Relaxed crystal structures

Mg3Al2Si6O18 (Cccm), relaxed in r2SCAN:
{"group": "Cccm", "cell": {"a": 16.652, "b": 9.693, "c": 9.459}, "sites": [["Mg", "8g", 0.1655, 0.5, 0.25], ["Mg", "4b", 0, 0.5, 0.25], ["Al", "8k", 0.25, 0.25, 0.2482], ["Si", "8l", 0.1838, 0.0738, 0], ["Si", "8l", 0.8673, 0.2478, 0], ["Si", "8l", 0.058, 0.3192, 0], ["O", "16m", 0.238, 0.1034, 0.141], ["O", "16m", 0.0787, 0.4065, 0.1388], ["O", "16m", 0.8252, 0.3142, 0.1399], ["O", "8l", 0.1071, 0.1737, 0], ["O", "8l", 0.9621, 0.2771, 0], ["O", "8l", 0.8467, 0.0842, 0]]}

Mg3(PO4)2 (R3), relaxed in r2SCAN:
{"group": "R3", "cell": {"a": 13.867, "c": 9.262}, "sites": [["Mg", "9b", 0.1987, 0.9858, 0.4154], ["Mg", "9b", 0.171, 0.9799, 0.0669], ["Mg", "9b", 0.7905, 0.0115, 0.6016], ["P", "9b", 0.2067, 0.982, 0.7382], ["P", "9b", 0.8087, 0.0128, 0.2573], ["O", "9b", 0.2356, 0.1018, 0.7141], ["O", "9b", 0.3207, 0.9835, 0.7424], ["O", "9b", 0.1387, 0.9294, 0.8721], ["O", "9b", 0.1389, 0.9124, 0.6035], ["O", "9b", 0.7917, 0.892, 0.2528], ["O", "9b", 0.697, 0.0064, 0.2577], ["O", "9b", 0.8806, 0.0727, 0.1285], ["O", "9b", 0.8706, 0.0677, 0.4035]]}

Mg4BeSi10O25 (Ccc2), relaxed in r2SCAN:
{"group": "Ccc2", "cell": {"a": 5.916, "b": 14.174, "c": 26.368}, "sites": [["Be", "4a", 0, 0, 0], ["Mg", "4a", 0, 0, 0.0951], ["Mg", "4a", 0, 0, 0.198], ["Mg", "4a", 0, 0, 0.301], ["Mg", "4a", 0, 0, 0.4042], ["Si", "8d", 0.3405, 0.1433, 0.0517], ["Si", "8d", 0.6429, 0.1463, 0.1501], ["Si", "8d", 0.3613, 0.1474, 0.2528], ["Si", "8d", 0.6422, 0.146, 0.3577], ["Si", "8d", 0.3359, 0.1431, 0.4568], ["O", "8d", 0.147, 0.0658, 0.0409], ["O", "8d", 0.8401, 0.0692, 0.1458], ["O", "8d", 0.1706, 0.0667, 0.2495], ["O", "8d", 0.8411, 0.0696, 0.3526], ["O", "8d", 0.1336, 0.0676, 0.4592], ["O", "8d", 0.4441, 0.1266, 0.1085], ["O", "8d", 0.5426, 0.1364, 0.2072], ["O", "8d", 0.4849, 0.141, 0.3076], ["O", "8d", 0.4942, 0.1204, 0.4078], ["O", "8d", 0.465, 0.1319, 0.5099], ["O", "4c", 0.25, 0.25, 0.049], ["O", "4c", 0.25, 0.25, 0.6409], ["O", "4c", 0.25, 0.25, 0.2471], ["O", "4c", 0.25, 0.25, 0.8641], ["O", "4c", 0.25, 0.25, 0.45]]}

MgP2O6 (P43212), relaxed in r2SCAN:
{"group": "P4_32_12", "cell": {"a": 7.919, "c": 7.908}, "sites": [["Mg", "4a", 0.4174, 0.4174, 0], ["P", "8b", 0.3353, 0.1041, 0.2777], ["O", "8b", 0.4256, 0.1009, 0.4571], ["O", "8b", 0.1518, 0.0961, 0.3105], ["O", "8b", 0.4027, 0.2438, 0.1714]]}

Mg4BeSi10O25 (Cc), relaxed in r2SCAN:
{"group": "Cc", "cell": {"a": 14.17, "b": 29.109, "c": 5.229, "beta": 90.14}, "sites": [["Mg", "4a", 0.0117, 0.0109, 0.2351], ["Be", "4a", -0.0001, 0.2054, 0.2407], ["Mg", "4a", 0, 0.3987, 0.25], ["Mg", "4a", 0.0092, 0.5909, 0.2489], ["Mg", "4a", -0.0003, 0.7952, 0.242], ["Si", "4a", 0.1456, 0.0764, -0.0308], ["Si", "4a", 0.1482, 0.2708, 0.0564], ["Si", "4a", 0.1634, 0.4696, 0.0771], ["Si", "4a", 0.1541, 0.6685, 0.0601], ["Si", "4a", 0.1383, 0.8644, -0.0348], ["Si", "4a", 0.8694, 0.9266, 0.077], ["Si", "4a", 0.8681, 0.1324, 0.0792], ["Si", "4a", 0.8538, 0.3324, -0.0166], ["Si", "4a", 0.8437, 0.5312, 0.0047], ["Si", "4a", 0.8553, 0.7278, -0.0101], ["O", "4a", 0.0854, 0.0302, -0.0542], ["O", "4a", 0.0625, 0.2347, 0.0324], ["O", "4a", 0.0768, 0.4354, 0.026], ["O", "4a", 0.0756, 0.6298, 0.0088], ["O", "4a", 0.0667, 0.8218, 0.9481], ["O", "4a", 0.9392, 0.9687, 0.022], ["O", "4a", 0.9386, 0.1749, 0.033], ["O", "4a", 0.9269, 0.3744, -0.028], ["O", "4a", 0.94, 0.5599, -0.0142], ["O", "4a", 0.9323, 0.7677, 0.9488], ["O", "4a", 0.1153, 0.0978, 0.2454], ["O", "4a", 0.1478, 0.2917, 0.3436], ["O", "4a", 0.1586, 0.4891, 0.368], ["O", "4a", 0.1339, 0.689, 0.344], ["O", "4a", 0.1217, 0.8869, 0.2454], ["O", "4a", 0.8882, 0.9072, 0.3653], ["O", "4a", 0.8879, 0.1134, 0.3661], ["O", "4a", 0.8636, 0.3108, 0.2688], ["O", "4a", 0.837, 0.5083, 0.2872], ["O", "4a", 0.8799, 0.7058, 0.2684], ["O", "4a", 0.2577, 0.067, -0.0351], ["O", "4a", 0.2483, 0.2466, -0.0042], ["O", "4a", 0.2608, 0.4419, 0.0459], ["O", "4a", 0.259, 0.6472, 0.0521], ["O", "4a", 0.2466, 0.8486, -0.0668]]}

Mg4BeSi10O25 (Cc), relaxed in r2SCAN:
{"group": "Ia", "cell": {"a": 26.225, "b": 14.244, "c": 7.757, "beta": 132.29}, "sites": [["Be", "4a", 0, -0.0094, 0], ["Mg", "4a", 0.1012, -0.0103, 0.0245], ["Mg", "4a", 0.1765, 0.0092, -0.108], ["Mg", "4a", 0.2931, -0.0066, -0.0378], ["Mg", "4a", 0.4023, 0.0031, -0.01], ["Si", "4a", 0.1171, 0.135, 0.3546], ["Si", "4a", 0.9727, 0.859, 0.6277], ["Si", "4a", 0.0753, 0.1561, 0.6488], ["Si", "4a", 0.2223, 0.8554, 0.3065], ["Si", "4a", 0.3122, 0.1402, 0.3027], ["Si", "4a", 0.1772, 0.8442, 0.5965], ["Si", "4a", 0.2772, 0.1463, 0.6237], ["Si", "4a", 0.4146, 0.8442, 0.3071], ["Si", "4a", 0.518, 0.1556, 0.3358], ["Si", "4a", 0.3828, 0.8687, 0.6365], ["O", "4a", 0.0726, 0.0504, 0.1733], ["O", "4a", 0.0116, 0.9287, 0.8487], ["O", "4a", 0.1065, 0.0827, 0.8544], ["O", "4a", 0.1752, 0.9211, 0.0807], ["O", "4a", 0.2656, 0.0672, 0.0936], ["O", "4a", 0.204, 0.9351, 0.7572], ["O", "4a", 0.3206, 0.0765, 0.8419], ["O", "4a", 0.3703, 0.9136, 0.0876], ["O", "4a", 0.4882, 0.0703, 0.1533], ["O", "4a", 0.4298, 0.9456, 0.8391], ["O", "4a", 0.1951, 0.1239, 0.4589], ["O", "4a", 0.0087, 0.87, 0.519], ["O", "4a", 0.1178, 0.1301, 0.5673], ["O", "4a", 0.3019, 0.8918, 0.4928], ["O", "4a", 0.3914, 0.1161, 0.4285], ["O", "4a", 0.1842, 0.8633, 0.4068], ["O", "4a", 0.3012, 0.1277, 0.4822], ["O", "4a", 0.4943, 0.8617, 0.4339], ["O", "4a", 0.598, 0.1753, 0.4709], ["O", "4a", 0.3994, 0.8718, 0.4709], ["O", "4a", 0.0865, 0.2358, 0.2278], ["O", "4a", 0.2916, 0.246, 0.2051], ["O", "4a", 0.4762, 0.2513, 0.2014], ["O", "4a", 0.7237, 0.2531, 0.2479], ["O", "4a", 0.8975, 0.2652, 0.2445]]}

MgSi2O5 (Ccc2), relaxed in r2SCAN:
{"group": "Ccc2", "cell": {"a": 14.441, "b": 29.702, "c": 5.375}, "sites": [["Mg", "4a", 0, 0, 0], ["Mg", "8d", 0.0002, 0.2017, 0.0015], ["Mg", "8d", 0.0001, 0.4012, 0.0043], ["Si", "8d", 0.1442, 0.0715, 0.2636], ["Si", "8d", 0.1443, 0.13, 0.7634], ["Si", "8d", 0.1478, 0.2716, 0.2651], ["Si", "8d", 0.148, 0.3311, 0.7647], ["Si", "8d", 0.1505, 0.47, 0.2657], ["O", "4c", 0.25, 0.25, 0.2563], ["O", "8d", 0.07, 0.2331, 0.2514], ["O", "8d", 0.0697, 0.4329, 0.2541], ["O", "8d", 0.0713, 0.0308, 0.2495], ["O", "8d", 0.0714, 0.1708, 0.7505], ["O", "8d", 0.0705, 0.3698, 0.7536], ["O", "8d", 0.127, 0.0973, 0.5262], ["O", "8d", 0.1277, 0.1043, 0.0263], ["O", "8d", 0.1346, 0.298, 0.5272], ["O", "8d", 0.1359, 0.3048, 0.0274], ["O", "8d", 0.1407, 0.4967, 0.5279], ["O", "8d", 0.2495, 0.0538, 0.2545], ["O", "8d", 0.2495, 0.1477, 0.7519]]}
